Relaxed structures: amorphous SiO2/HfO2 with an oxide layer of 50% Ac and 50% Y

Each slab has the added oxide between SiO2 below and HfO2 above. Learned potentials melted, quenched and relaxed it. DFT then relaxed only its middle, for up to 12 steps.

A slab (Ac4Hf24O108Si24Y4), relaxed in r2SCAN:
164
Lattice="10.5 0 0 0 10.5 0 0 0 29" pbc="T T F"
O 7.792 6.409 5.023
O 9.318 0.576 5.137
O 5.131 6.697 5.131
O 4.4 3.028 5.213
O 6.5 4.325 5.176
O 0.735 9.336 5.161
O 9.634 3.344 5.307
O 1.735 3.892 5.398
O 2.828 7.731 5.42
O 7.236 1.981 5.462
O 10.344 5.91 5.514
Si 6.416 5.857 5.598
Si 8.843 1.992 5.797
Si 5.953 2.95 5.778
O 9.013 8.357 5.776
Si 0.259 4.372 5.917
Si 9.833 9.723 5.873
Si 9.035 6.769 5.978
Si 2.049 9.017 6.018
Si 3.193 3.701 6.126
O 2.794 10.474 6.125
Si 3.943 6.858 6.234
O 3.531 5.275 6.607
O 3.059 2.506 7.248
O 6.294 5.914 7.227
O 9.304 1.963 7.366
O 5.747 2.725 7.367
Si 2.815 0.906 7.478
O 0.318 4.396 7.545
O 4.352 7.884 7.47
O 1.593 8.544 7.501
O 9.842 10.011 7.473
O 8.743 6.346 7.551
Si 10.226 0.905 8.2
O 1.346 0.961 8.169
Si 7.461 5.685 8.329
O 3.918 0.04 8.363
O 7.516 4.09 8.646
Si 4.205 8.948 8.688
Si 6.358 2.912 8.844
O 1.411 6.405 8.835
Si 1.082 4.843 8.908
Si 1.565 7.981 9.037
O 7.029 1.543 9.384
O 2.448 4.082 9.375
O 7.267 6.721 9.597
O 3.025 8.377 9.632
O 5.497 8.812 9.602
O 9.601 0.935 9.675
O 5.099 3.38 9.759
O 7.914 9.437 9.83
O 10.415 4.624 10.011
Si 8.091 0.542 10.17
Si 6.881 8.233 10.181
O 0.548 8.512 10.18
Si 3.762 4.116 10.378
O 4.115 5.588 10.846
Si 10.317 4.207 11.547
O 0.825 0.141 11.702
O 7.937 0.783 11.729
O 3.346 3.257 11.707
O 0.52 2.78 11.775
O 6.681 7.954 11.762
Si 0.838 9.002 11.751
O 8.771 4.177 12.021
O 2.281 8.582 12.302
O 0.539 5.407 12.417
Ac 4.215 7.225 12.464
Si 0.754 1.426 12.639
O 10.06 8.551 12.677
Ac 8.377 6.529 12.893
Y 8.085 2.399 13.16
Si 3.084 3.002 13.274
O 2.224 1.578 13.381
O 10.036 1.365 13.708
O 2.143 4.102 14.031
Si 1.059 5.345 13.999
O 4.428 2.747 14.089
O 6.274 6.061 14.158
Y 9.036 9.906 14.234
O 1.958 6.641 14.347
O 7.25 0.684 14.357
O 8.049 8.076 14.749
Ac 4.363 0.239 14.826
O 10.209 5.194 14.879
O 4.431 7.951 14.883
O 7.771 3.178 15.186
Hf 6.454 7.442 15.666
Hf 2.81 7.458 15.996
Ac 5.415 4.133 16.065
Hf 7.428 1.44 16.247
O 5.924 9.47 16.166
O 2.522 9.565 16.185
O 9.003 0.052 16.369
O 5.486 1.637 16.371
O 3.602 5.719 16.677
Y 9.119 4.727 16.801
O 7.137 5.9 16.832
O 1.32 6.664 17.306
O 7.788 3.05 17.657
O 3.627 3.333 17.731
O 0.499 3.68 17.749
O 3.973 8.217 17.823
O 7.461 8.399 17.831
Hf 2.201 4.8 17.933
O 0.399 9.037 18.024
Hf 5.695 9.542 18.135
Hf 9.02 9.744 18.248
Hf 2.338 9.79 18.193
O 7.128 0.492 18.369
O 4.185 0.316 18.623
O 9.494 6.05 18.657
O 1.803 1.102 18.76
O 9.439 0.961 19.232
Hf 0.473 7.292 19.21
Hf 3.81 2.178 19.306
O 5.48 5.804 19.295
Y 7.469 6.759 19.289
Hf 7.604 2.187 19.428
Hf 0.385 2.411 19.374
O 2.266 5.985 19.534
Hf 4.051 7.038 19.515
O 5.689 2.829 19.801
O 2.238 8.59 19.848
O 2.183 3.371 19.899
O 9.237 8.444 19.882
O 5.644 8.477 19.885
O 9.157 3.408 19.958
O 0.447 2.079 21.543
O 3.944 2.08 21.542
O 7.445 2.081 21.544
O 0.447 7.331 21.535
O 3.947 7.332 21.534
O 7.448 7.332 21.536
O 0.447 4.606 21.733
O 3.944 4.606 21.73
O 7.446 4.608 21.732
O 0.446 9.858 21.732
O 3.952 9.859 21.731
O 7.45 9.861 21.729
Hf 2.195 3.489 22.025
Hf 5.694 3.492 22.022
Hf 9.195 3.491 22.023
Hf 2.199 8.743 22.015
Hf 5.7 8.743 22.015
Hf 9.197 8.743 22.018
Hf 0.447 0.826 23.126
Hf 3.949 0.827 23.125
Hf 7.449 0.827 23.126
Hf 0.448 6.079 23.12
Hf 3.946 6.079 23.118
Hf 7.447 6.08 23.12
O 2.195 2.12 23.5
O 5.692 2.124 23.498
O 9.199 2.122 23.498
O 2.197 4.93 23.549
O 5.694 4.934 23.544
O 9.196 4.932 23.547
O 2.195 7.372 23.487
O 5.697 7.375 23.49
O 9.2 7.373 23.492
O 2.2 10.177 23.545
O 5.702 10.18 23.547
O 9.195 10.178 23.55

A slab (Ac4Hf24O108Si24Y4), relaxed in r2SCAN:
164
Lattice="10.5 0 0 0 10.5 0 0 0 29" pbc="T T F"
O 3.676 7.601 5.02
O 5.307 5.463 5.236
O 3.082 10.198 5.154
O 2.122 2.226 5.317
O 2.661 4.949 5.311
O 0.123 4.007 5.512
O 5.762 9.239 5.527
Si 3.829 6.07 5.617
O 0.396 0.261 5.745
Si 4.127 9.036 5.699
O 7.866 4.524 5.769
O 7.292 7.121 5.761
O 8.358 9.813 5.824
Si 1.979 0.696 5.893
O 8.884 2.026 5.87
Si 1.704 3.715 5.873
Si 6.698 5.622 6.116
Si 9.169 3.607 6.194
Si 7.172 8.71 6.193
Si 9.377 0.523 6.322
O 3.804 6.419 7.2
O 4.008 9.13 7.316
O 2.336 0.606 7.487
O 1.901 3.538 7.476
O 6.119 5.39 7.668
O 9.402 3.874 7.779
O 7.287 8.563 7.827
O 9.405 0.626 7.949
O 8.967 6.445 8.063
Si 3.455 10.267 8.311
Si 4.685 5.792 8.391
Si 9.754 5.168 8.684
O 0.86 5.498 8.736
Si 8.414 7.812 8.738
O 4.608 0.813 8.834
Si 2.037 4.362 8.852
O 3.629 4.689 8.995
O 9.612 8.838 9.055
Si 9.527 10.418 9.386
O 4.978 6.76 9.65
O 2.819 9.499 9.583
O 8.234 0.385 10.231
O 1.617 3.508 10.162
O 9.316 4.88 10.159
O 7.814 7.351 10.152
O 0.324 0.261 10.283
Si 4.727 1.206 10.425
O 6.136 1.903 10.662
O 3.648 2.221 11.065
Si 3.215 9.294 11.125
Si 7.58 1.405 11.297
Si 4.798 6.739 11.291
O 4.53 10.305 11.346
O 8.366 2.818 11.421
Si 2.228 2.897 11.516
Si 8.801 4.359 11.551
O 3.581 7.819 11.606
Si 7.606 7.005 11.719
Si 0.717 0.276 11.861
O 4.62 5.316 11.919
O 7.53 5.323 11.928
O 6.071 7.537 11.973
O 1.256 1.78 12.137
O 1.998 9.746 12.089
O 9.991 4.581 12.615
O 7.243 0.752 12.685
O 2.472 3.923 12.72
O 8.67 7.606 12.702
O 10.101 10.443 12.927
Ac 5.484 3.634 13.399
Y 5.711 10.072 13.607
O 9.004 2.788 14.191
Si 9.749 4.21 14.19
Si 2.172 4.554 14.209
O 4.919 1.457 14.257
O 2.228 6.13 14.278
Hf 9.981 1.022 14.711
O 6.633 8.488 14.729
O 0.756 3.959 14.835
O 8.946 5.392 14.93
Y 8.692 7.822 14.854
Ac 2.061 8.395 14.998
O 3.342 3.856 15.111
O 1.351 0.438 15.152
O 5.819 4.924 15.417
O 4.299 9.363 15.377
O 8.466 10.456 15.399
O 0.006 8.04 16.077
Ac 3.523 1.1 16.239
Hf 5.838 8.315 16.526
O 9.756 1.932 16.55
Hf 4.253 4.832 16.716
Y 7.637 4.942 16.684
O 7.619 7.228 16.779
O 4.104 7.033 16.92
Hf 8.006 1.002 17.113
O 7.168 2.829 17.345
O 4.578 2.983 17.385
O 6.244 10.152 17.374
Y 0.59 3.17 17.707
O 2.462 4.618 17.815
O 9.62 4.924 17.928
O 2.728 9.586 17.995
O 9.182 10.211 18.141
O 5.826 5.067 18.216
Ac 9.86 7.837 18.368
O 1.938 1.689 18.469
Hf 3.501 7.859 18.742
O 5.74 8.004 18.788
Hf 5.732 2.817 19.013
O 1.75 6.951 19.098
O 7.205 1.212 19.313
O 9.588 2.449 19.309
O 4.58 1.11 19.362
Hf 5.96 10.03 19.524
Hf 2.486 0.259 19.631
O 8.146 6.367 19.651
Hf 9.19 4.526 19.793
Hf 2.551 5.115 19.757
Hf 9.216 0.567 19.895
Hf 6.158 6.097 19.864
O 4.112 6.446 20.055
O 0.584 9.905 20.128
O 4.209 3.868 20.209
O 7.275 3.971 20.221
O 0.716 4.273 20.217
O 4.026 9.28 20.247
O 7.755 9.415 20.303
O 2.383 0.074 21.891
O 5.883 0.077 21.885
O 9.374 0.076 21.888
O 2.385 5.326 21.895
O 5.888 5.328 21.897
O 9.377 5.327 21.899
O 2.388 2.797 22.084
O 5.885 2.8 22.089
O 9.383 2.8 22.087
O 2.387 8.047 22.087
O 5.889 8.046 22.09
O 9.385 8.046 22.087
Hf 0.636 3.913 22.376
Hf 4.136 3.913 22.378
Hf 7.634 3.917 22.381
Hf 0.635 9.162 22.372
Hf 4.138 9.161 22.371
Hf 7.636 9.162 22.371
Hf 2.386 1.324 23.474
Hf 5.884 1.322 23.474
Hf 9.382 1.326 23.473
Hf 2.387 6.576 23.479
Hf 5.888 6.575 23.484
Hf 9.385 6.577 23.483
O 0.628 0.029 23.844
O 4.138 0.027 23.844
O 7.631 0.029 23.845
O 0.637 2.47 23.896
O 4.133 2.469 23.903
O 7.634 2.471 23.903
O 0.637 5.279 23.851
O 4.136 5.279 23.853
O 7.633 5.28 23.861
O 0.636 7.722 23.901
O 4.137 7.721 23.901
O 7.639 7.724 23.905

A slab (Ac4Hf24O108Si24Y4), relaxed in r2SCAN:
164
Lattice="10.5 0 0 0 10.5 0 0 0 30" pbc="T T F"
O 2.317 4.683 5.483
O 10.159 4.002 5.645
O 4.77 3.497 5.676
O 4.715 6.122 5.754
O 7.372 3.883 6.035
Si 3.841 4.795 6.075
O 1.594 2.268 6.257
Si 1.159 3.825 6.272
O 6.919 7.622 6.287
O 6.469 1.469 6.509
O 2.811 0.039 6.629
Si 6.066 3.047 6.56
Si 8.874 3.632 6.597
O 8.157 9.908 6.63
Si 5.41 7.195 6.764
O 4.389 8.449 6.832
O 8.982 2.022 6.89
O 9.612 7.793 7.044
Si 7.846 0.887 7.186
Si 8.081 8.376 7.171
Si 2.26 1.358 7.406
Si 3.17 9.232 7.522
O 3.602 4.779 7.675
O 1.856 8.238 7.689
O 1.033 4.197 7.858
O 8.996 4.578 7.92
O 5.712 3.369 8.131
O 3.384 2.216 8.218
Si 0.318 7.854 8.165
O 5.585 6.609 8.279
O 1.217 0.791 8.508
Si 4.162 3.597 8.617
O 7.567 8.204 8.73
O 7.768 0.681 8.772
Si 10.361 4.846 8.772
O 0.245 6.421 8.938
O 3.718 9.927 8.899
O 10.392 9.069 9.141
Si 6.487 7.288 9.487
Si 0.547 10.451 9.713
O 3.932 3.805 10.162
Si 8.167 0.863 10.306
O 10.252 4.274 10.269
O 7.146 6.073 10.329
O 9.785 0.594 10.473
Si 3.327 9.7 10.462
O 5.836 8.266 10.608
O 1.829 10.287 10.727
O 7.817 2.259 10.924
O 3.262 8.171 10.914
O 7.328 10.318 11.293
O 4.514 10.4 11.394
Si 3.916 4.488 11.615
O 2.933 5.764 11.58
Si 5.97 9.493 11.697
Si 9.81 4.184 11.807
Si 6.912 5.462 11.802
O 5.481 4.762 11.939
O 8.173 4.423 12.088
Si 2.975 7.28 12.243
O 10.187 2.702 12.351
O 3.268 3.537 12.727
O 10.345 5.252 12.883
O 1.58 7.635 12.925
Y 7.81 1.999 13.067
O 7.097 6.446 13.063
Y 3.746 1.506 13.238
O 5.981 9.193 13.248
O 1.568 0.945 13.336
O 4.046 7.118 13.435
O 5.78 2.04 13.527
Si 0.375 1.964 13.688
O 9.577 1.114 14.238
Hf 8.66 5.575 14.259
Ac 1.911 5.274 14.363
Ac 0.536 9.251 14.459
O 9.489 7.471 14.562
O 0.727 3.121 14.738
O 7.893 3.632 14.697
Y 5.819 7.462 14.691
O 3.666 2.167 15.288
Y 5.773 3.108 15.446
O 7.495 6.431 15.716
O 4.915 5.354 15.753
O 1.761 7.518 15.847
O 9.853 5.25 15.906
O 7.038 1.227 16.215
O 1.145 0.768 16.431
Ac 9.429 2.743 16.539
Hf 9.216 7.151 16.621
O 6.278 8.9 16.689
O 2.318 5.196 16.842
O 9.961 9.08 16.766
Si 6.284 0.047 17.035
Hf 2.971 1.433 17.018
O 4.713 0.399 17.189
Si 1.762 6.695 17.218
O 5.071 3.301 17.529
Hf 4.252 5.215 17.591
O 0.331 6.729 17.94
Hf 0.381 10.246 18.091
O 2.34 2.9 18.155
O 2.917 7.06 18.294
O 8.206 7.278 18.379
O 7.637 3.393 18.533
O 7.049 10.319 18.527
O 2.363 10.46 18.551
O 9.603 1.168 18.673
O 5.319 6.563 18.754
Hf 6.502 8.212 18.785
Hf 5.744 3.032 19.377
O 4.209 4.333 19.642
O 0.117 3.992 19.684
O 10.076 9.348 19.744
O 4.87 1.386 19.821
O 4.785 8.846 19.916
Hf 2.15 3.567 19.975
Hf 8.438 0.005 20.067
Hf 8.777 3.521 20.174
Ac 9.949 6.902 20.193
Hf 3.609 7.145 20.192
Hf 3.517 10.475 20.185
O 7.502 8.77 20.589
O 2.22 1.71 20.725
O 7.611 1.837 20.686
O 7.876 5.173 20.679
O 2.145 5.564 20.674
O 2.353 8.646 20.692
O 3.553 0.013 22.319
O 8.805 0.006 22.327
O 3.551 3.514 22.323
O 8.802 3.511 22.327
O 3.547 7.021 22.321
O 8.799 7.01 22.326
O 1.028 0.013 22.514
O 6.279 0.012 22.52
O 1.026 3.514 22.515
O 6.279 3.513 22.521
O 1.023 7.015 22.515
O 6.274 7.013 22.518
Hf 2.144 1.763 22.804
Hf 7.394 1.762 22.813
Hf 2.14 5.266 22.806
Hf 7.391 5.264 22.811
Hf 2.143 8.764 22.803
Hf 7.392 8.762 22.811
Hf 4.807 0.011 23.905
Hf 10.062 0.009 23.907
Hf 4.807 3.512 23.907
Hf 10.059 3.511 23.908
Hf 4.804 7.014 23.906
Hf 10.057 7.012 23.907
O 0.708 1.761 24.328
O 3.515 1.765 24.276
O 5.955 1.762 24.333
O 8.768 1.764 24.282
O 0.705 5.263 24.33
O 3.511 5.268 24.277
O 5.952 5.263 24.334
O 8.765 5.264 24.281
O 0.707 8.763 24.33
O 3.514 8.769 24.277
O 5.955 8.76 24.333
O 8.765 8.761 24.284

A slab (Ac4Hf24O108Si24Y4), relaxed in r2SCAN:
164
Lattice="10.5 0 0 0 10.5 0 0 0 30" pbc="T T F"
O 1.498 8.148 5.424
O 9.318 9.075 5.526
O 4.139 8.991 5.554
O 3.448 6.298 5.844
O 6.758 9.815 5.793
Si 2.994 7.885 6.027
Si 0.307 8.926 6.215
O 0.81 10.486 6.318
Si 5.265 9.789 6.48
Si 8.231 9.89 6.452
O 5.073 0.924 6.654
O 8.931 0.849 6.844
O 4.364 3.748 6.885
O 0.397 2.699 7.096
Si 3.603 5.219 7.105
Si 0.012 1.104 7.207
Si 4.455 2.186 7.491
O 2.082 4.79 7.535
O 2.825 8.132 7.635
O 10.45 8.149 7.633
O 2.952 1.601 7.69
O 5.263 8.869 7.857
O 8.076 9.159 7.885
Si 1.056 3.74 8.205
O 4.382 6.175 8.212
O 8.307 6.559 8.304
Si 4.171 7.804 8.493
Si 9.045 8.014 8.463
O 0.596 0.721 8.705
O 5.297 2.321 8.89
Si 2.056 1.378 9.023
O 6.665 4.502 9.005
O 10.365 4.466 9.011
O 1.779 2.926 9.415
Si 7.46 5.814 9.492
O 7.882 2.179 9.705
Si 6.533 3.001 9.701
O 9.527 8.157 10.012
O 4.073 7.955 10.087
O 2.841 0.652 10.213
O 6.535 6.994 10.172
Si 9.929 4.631 10.579
O 8.456 5.314 10.652
Y 9.477 1.278 10.916
O 0.358 5.922 11.084
Si 5.261 7.373 11.069
O 5.934 3.168 11.234
Si 10.361 7.551 11.275
O 10.063 3.297 11.384
O 1.3 8.102 11.63
O 0.805 0.572 11.821
Si 2.366 0.775 11.797
O 8.133 10.328 11.832
O 4.638 6.139 11.872
Y 2.432 6.324 12.144
O 5.474 8.62 12.158
O 2.801 2.269 12.347
O 9.327 7.592 12.531
O 3.352 10.263 12.631
Si 6.084 2.926 12.806
O 6.326 1.393 13.239
Si 4.181 9.058 13.259
Hf 7.091 10.115 13.341
O 7.208 3.911 13.434
O 9.47 5.161 13.533
Si 3.151 3.186 13.623
O 2.576 4.689 13.626
O 3.32 7.749 13.638
O 4.792 3.466 13.672
O 9.294 2.393 13.873
Si 9.127 6.738 13.893
Si 8.67 3.902 14.175
O 7.591 6.917 14.41
O 5.266 9.377 14.425
Ac 5.267 6.157 14.525
O 8.689 10.362 14.678
O 0.741 0.787 14.754
Si 9.696 1.184 14.86
O 2.901 2.322 14.998
O 10.094 7.179 15.114
Si 2.079 1.061 15.661
O 8.499 4.117 15.739
O 2.871 10.16 15.723
O 6.495 0.562 16.249
O 9.354 1.532 16.406
Ac 1.538 7.891 16.425
O 4.078 7.378 16.523
O 5.907 5.191 16.599
Y 4.844 9.571 16.698
Hf 8.132 10.073 16.8
Ac 8.342 6.24 17.014
O 6.983 8.518 17.01
Ac 5.919 2.766 17.076
O 1.647 1.514 17.159
O 10.032 9.315 17.516
O 0.149 6.29 17.894
O 4.367 0.974 18.086
Hf 9.61 2.368 18.236
O 8.013 3.709 18.313
Y 4.789 6.152 18.252
O 2.771 9.221 18.336
O 8.161 0.746 18.506
O 4.31 4.009 18.625
Hf 2.56 0.731 18.808
O 0.402 3.735 18.985
O 2.681 6.49 19.126
O 7.055 6.152 19.309
O 0.385 1.05 19.358
Hf 10.157 9.436 19.52
O 8.445 8.375 19.595
Hf 0.773 5.866 19.673
O 4.992 7.872 19.774
O 6.164 2.521 20.111
O 0.832 7.921 20.093
Hf 2.989 8.284 20.062
Hf 7.599 4.319 20.182
O 2.627 2.177 20.251
Hf 7.471 0.961 20.382
O 8.988 2.563 20.403
Hf 4.291 3.369 20.415
Hf 6.884 7.849 20.54
Hf 0.731 2.776 20.725
O 2.346 10.079 20.734
O 9.353 5.179 20.8
O 6.196 9.974 20.792
O 2.036 4.548 20.876
O 5.654 4.863 20.922
O 9.136 10.4 20.954
O 0.497 1.223 22.467
O 3.982 1.215 22.462
O 7.502 1.217 22.467
O 0.499 6.472 22.462
O 3.999 6.468 22.465
O 7.481 6.471 22.467
O 3.992 3.939 22.648
O 0.493 3.949 22.665
O 7.487 3.945 22.655
O 0.497 9.195 22.654
O 3.996 9.191 22.656
O 7.499 9.195 22.664
Hf 2.245 5.062 22.946
Hf 5.737 5.064 22.95
Hf 9.24 5.06 22.947
Hf 2.246 10.313 22.948
Hf 5.745 10.306 22.946
Hf 9.249 10.314 22.953
Hf 3.989 2.475 24.043
Hf 7.49 2.478 24.045
Hf 0.497 7.728 24.045
Hf 3.995 7.724 24.049
Hf 0.494 2.476 24.051
Hf 7.494 7.724 24.051
O 2.241 1.184 24.423
O 5.74 1.184 24.41
O 9.247 1.186 24.425
O 2.247 6.435 24.417
O 5.74 6.432 24.428
O 9.242 6.435 24.413
O 2.247 3.627 24.474
O 5.737 3.625 24.474
O 9.236 3.625 24.473
O 2.245 8.877 24.475
O 5.744 8.874 24.476
O 9.25 8.875 24.477

A slab (Ac4Hf24O108Si24Y4), relaxed in r2SCAN:
164
Lattice="10.5 0 0 0 10.5 0 0 0 30" pbc="T T F"
O 9.98 6.447 5.471
O 8.835 9.25 5.491
O 1.002 4.284 5.817
O 8.344 1.584 5.898
Si 9.176 7.733 6.109
O 3.7 4.014 6.234
O 8.813 4.104 6.212
O 4.013 0.08 6.272
O 2.123 1.965 6.338
Si 10.143 5.045 6.311
O 7.734 7.048 6.301
O 5.351 8.254 6.265
Si 8.335 0.041 6.42
O 6.27 3.27 6.483
Si 2.203 3.553 6.643
Si 7.845 2.907 6.733
O 1.362 9.98 6.696
O 6.756 10.362 6.76
Si 2.582 0.539 6.925
O 5.545 5.747 6.853
Si 5.262 9.753 6.888
Si 6.294 7.138 6.982
Si 5.084 4.227 7.051
O 10.095 8.07 7.406
O 9.394 0.018 7.675
Si 0.196 9.522 7.761
O 10.331 5.324 7.913
O 1.98 3.914 8.231
O 7.871 2.614 8.348
O 2.798 0.661 8.524
O 6.611 7.559 8.53
O 4.989 9.603 8.476
O 4.756 4.007 8.62
Si 0.583 4.335 8.96
O 10.26 2.956 9.133
O 0.914 9.46 9.21
Si 5.649 8.493 9.473
Si 8.812 2.538 9.633
Si 2.048 10.483 9.784
O 4.386 7.688 10.099
Si 4.724 3.93 10.239
O 8.81 1.052 10.303
O 0.753 5.118 10.323
O 1.312 1.069 10.723
O 6.507 9.116 10.694
O 5.9 2.955 10.831
O 3.339 3.256 10.827
O 8.389 3.568 10.814
O 2.988 9.682 10.814
O 4.887 5.334 10.968
O 1.919 7.303 11.233
Si 3.305 8.145 11.207
Si 1.134 5.913 11.662
Si 7.146 3.22 11.827
Si 8.699 0.844 11.901
Si 7.072 8.924 12.212
O 8.598 9.718 12.187
Si 1.15 1.088 12.319
Si 2.953 3.559 12.379
O 7.502 1.751 12.486
O 2.112 4.939 12.494
O 10.342 6.371 12.498
O 10.045 1.503 12.61
O 7.181 7.412 12.691
O 3.979 8.032 12.686
O 2.07 2.269 12.937
Y 5.509 5.901 12.877
O 7.085 4.35 12.966
O 6.232 9.879 13.227
O 1.22 10.258 13.182
Y 0.069 8.405 13.29
O 4.178 3.682 13.414
O 1.857 7.485 14.222
Si 3.461 7.855 14.301
Ac 9.027 5.321 14.557
O 4.455 6.6 14.68
Si 6.654 10.298 14.741
O 0.352 3.803 14.778
O 8.236 0.317 14.881
Y 10.164 1.641 15.008
O 9.657 8.188 15.201
O 5.742 1.053 15.299
Y 3.88 2.659 15.333
O 3.516 8.959 15.444
O 8.593 3.006 15.715
O 6.764 9 15.693
O 1.675 2.022 16.122
O 5.607 3.601 16.199
O 3.098 4.537 16.28
Hf 7.017 2.24 16.479
Hf 1.226 4.199 16.518
O 7.746 5.891 16.489
O 10.498 0.001 16.62
Hf 8.57 9.281 16.585
Ac 1.467 8.123 16.675
O 0.078 5.83 16.761
Ac 5.273 5.968 16.968
O 7.831 0.539 17.447
Hf 1.152 1.171 17.96
Hf 8.749 6.305 18.135
O 7.447 8.124 18.098
O 9.932 8.098 18.149
O 3.25 7.103 18.188
O 1.283 3.289 18.35
O 3.201 1.538 18.517
O 6.876 2.73 18.495
O 9.914 1.716 18.856
O 1.387 9.918 19.051
O 9.603 4.898 19.218
O 7.019 5.62 19.154
Hf 7.932 1.049 19.356
O 4.574 4.783 19.508
O 6.226 10.295 19.673
Hf 3.174 3.221 19.776
Hf 10.435 3.398 20.002
Hf 6.509 3.939 20.027
Hf 3.224 6.413 19.993
Hf 6.989 8.458 19.989
Hf 10.419 8.748 20.013
Ac 3.801 10.238 20.021
O 1.993 4.867 20.142
O 8.794 9.947 20.119
O 8.737 7.472 20.539
O 5.06 7.676 20.494
O 1.639 2.177 20.636
O 4.987 2.414 20.569
O 8.416 2.665 20.602
O 1.639 7.641 20.571
O 3.354 3.655 22.199
O 6.859 3.659 22.201
O 10.356 3.656 22.195
O 3.369 8.909 22.206
O 6.865 8.91 22.211
O 10.36 8.905 22.208
O 3.36 1.133 22.396
O 6.861 1.136 22.402
O 10.361 1.131 22.39
O 3.36 6.385 22.393
O 6.86 6.386 22.401
O 10.361 6.385 22.394
Hf 1.609 2.25 22.68
Hf 5.109 2.251 22.687
Hf 8.612 2.251 22.683
Hf 1.611 7.501 22.689
Hf 5.112 7.502 22.693
Hf 8.612 7.504 22.694
Hf 3.357 4.915 23.78
Hf 6.859 4.916 23.785
Hf 10.358 4.914 23.778
Hf 3.362 10.167 23.788
Hf 6.862 10.168 23.792
Hf 10.363 10.169 23.786
O 1.607 3.625 24.149
O 1.609 0.818 24.211
O 5.109 0.818 24.216
O 8.616 0.819 24.213
O 5.108 3.625 24.154
O 8.609 3.627 24.152
O 1.609 6.065 24.209
O 5.106 6.065 24.216
O 8.611 6.066 24.213
O 1.614 8.876 24.157
O 5.112 8.878 24.162
O 8.612 8.877 24.166

A slab (Ac4Hf24O108Si24Y4), relaxed in r2SCAN:
164
Lattice="10.5 0 0 0 10.5 0 0 0 30" pbc="T T F"
O 6.786 10.088 5.427
O 9.535 0.22 5.633
O 4.285 0.281 5.621
O 1.712 0.873 5.556
O 4.627 8.132 5.687
O 4.343 5.45 5.934
O 7.779 2.079 5.987
O 3.583 2.873 5.979
O 2.183 6.984 6.002
Si 5.308 9.598 6.038
Si 8.001 0.454 6.165
Si 3.167 1.306 6.188
O 9.868 6.897 6.312
Si 0.483 0.132 6.367
Si 3.774 6.914 6.398
O 8.024 4.979 6.578
O 0.832 9.074 6.641
Si 4.42 4.039 6.762
Si 0.841 7.464 6.79
Si 7.532 3.424 6.91
O 5.934 3.531 6.969
Si 8.569 6.41 7.201
O 7.524 7.674 7.443
O 5.565 9.463 7.635
O 7.997 10.326 7.694
O 0.487 0.898 7.814
O 3.092 1.121 7.793
O 3.866 6.94 8.043
Si 7.041 9.083 8.197
O 8.294 2.97 8.262
O 3.903 4.361 8.276
O 1.005 6.893 8.314
O 9.058 6.115 8.711
Si 1.804 0.98 8.759
Si 3.947 5.738 9.149
Si 0.024 6.051 9.319
O 0.152 4.239 9.378
O 1.847 2.38 9.666
Si 9.113 3.186 9.651
O 1.932 10.2 9.704
O 6.898 9.144 9.765
O 2.57 5.18 10.021
O 5.153 6.142 10.133
Si 1.613 3.864 10.276
O 9.426 1.796 10.438
O 8.344 4.194 10.558
O 0.055 6.566 10.765
Si 6.567 9.585 11.313
Si 1.797 10.004 11.32
O 0.144 10.198 11.552
O 5.411 0.124 11.745
Si 9.342 0.708 11.714
Si 5.744 6.573 11.654
O 8.075 10.171 11.68
O 1.154 3.847 11.813
O 1.956 8.488 11.814
O 7.252 6.034 11.858
O 6.034 8.17 11.868
O 2.8 0.525 12.033
Si 8.034 4.636 12.102
Y 10.411 7.855 12.418
O 4.646 6.113 12.687
O 7.213 3.529 12.818
O 9.449 5.078 12.807
Si 4.201 0.281 12.925
Si 0.531 4.685 13.103
O 9.486 1.373 13.152
O 1.173 6.191 13.273
Y 3.188 7.417 13.488
O 3.959 9.425 13.777
O 4.443 1.492 13.917
O 0.274 8.553 14.388
O 0.676 3.978 14.512
O 7.413 0.461 14.608
Si 8.842 1.102 14.689
Ac 6.256 2.778 14.841
O 8.805 2.532 15.445
O 2.875 6.853 15.519
O 10.066 0.328 15.554
Si 10.434 9.248 15.844
Ac 0.616 6.326 15.953
O 4.95 4.676 16.063
O 5.482 8.012 16.258
Y 0.37 2.632 16.361
O 9.296 8.296 16.466
Ac 3.951 10.074 16.47
O 1.278 8.985 16.748
O 2.17 1.571 16.897
O 5.367 1.631 16.908
Hf 4.393 6.477 16.856
O 1.449 4.438 17.058
Y 3.695 3.268 17.176
Ac 7.246 8.35 17.934
O 3.461 7.846 18.175
O 3.369 5.388 18.443
O 5.712 6.397 18.534
O 8.1 0.13 18.609
O 0.174 2.829 18.637
O 8.353 6.088 18.627
O 5.489 10.083 18.559
Hf 6.448 1.414 18.719
O 7.875 3.095 18.768
O 5.357 3.331 18.761
Hf 1.708 8.479 18.842
O 2.864 10.264 18.822
O 0.635 6.7 18.955
O 2.705 2.947 19.113
Hf 1.515 4.668 19.119
Hf 6.758 4.803 19.211
O 0.324 9.915 19.202
Hf 1.49 1.241 19.296
Hf 4.184 6.621 20.169
Hf 9.283 2.994 20.278
Hf 9.4 6.397 20.263
Hf 4.286 9.995 20.298
Hf 9.159 10.3 20.298
O 5.239 1.365 20.377
Hf 4.183 3.188 20.463
O 0.002 4.677 20.485
O 5.263 8.262 20.524
O 8.594 8.309 20.476
O 10.481 1.385 20.679
O 5.332 4.944 20.688
O 2.616 8.252 20.689
O 7.921 1.402 20.82
O 8.016 4.838 20.82
O 2.734 4.892 20.819
O 2.73 1.262 20.881
O 3.894 3.085 22.456
O 9.145 3.081 22.453
O 3.895 6.583 22.455
O 9.144 6.579 22.453
O 3.894 10.082 22.455
O 9.144 10.079 22.454
O 6.615 6.58 22.648
O 6.615 10.08 22.649
O 1.366 3.081 22.652
O 6.617 3.08 22.65
O 1.367 6.582 22.65
O 1.366 10.082 22.651
Hf 2.479 1.332 22.939
Hf 7.729 1.33 22.935
Hf 2.479 4.833 22.939
Hf 7.73 4.83 22.936
Hf 2.48 8.332 22.938
Hf 7.729 8.331 22.936
Hf 5.144 3.08 24.041
Hf 10.392 3.08 24.039
Hf 5.143 6.58 24.039
Hf 10.392 6.58 24.039
Hf 5.143 10.079 24.04
Hf 10.393 10.079 24.04
O 3.845 1.333 24.413
O 9.095 1.333 24.411
O 3.845 4.837 24.415
O 9.095 4.832 24.412
O 3.846 8.333 24.414
O 9.095 8.331 24.411
O 1.037 1.33 24.463
O 6.287 1.33 24.462
O 1.036 4.83 24.461
O 6.287 4.829 24.461
O 1.037 8.331 24.463
O 6.288 8.329 24.459
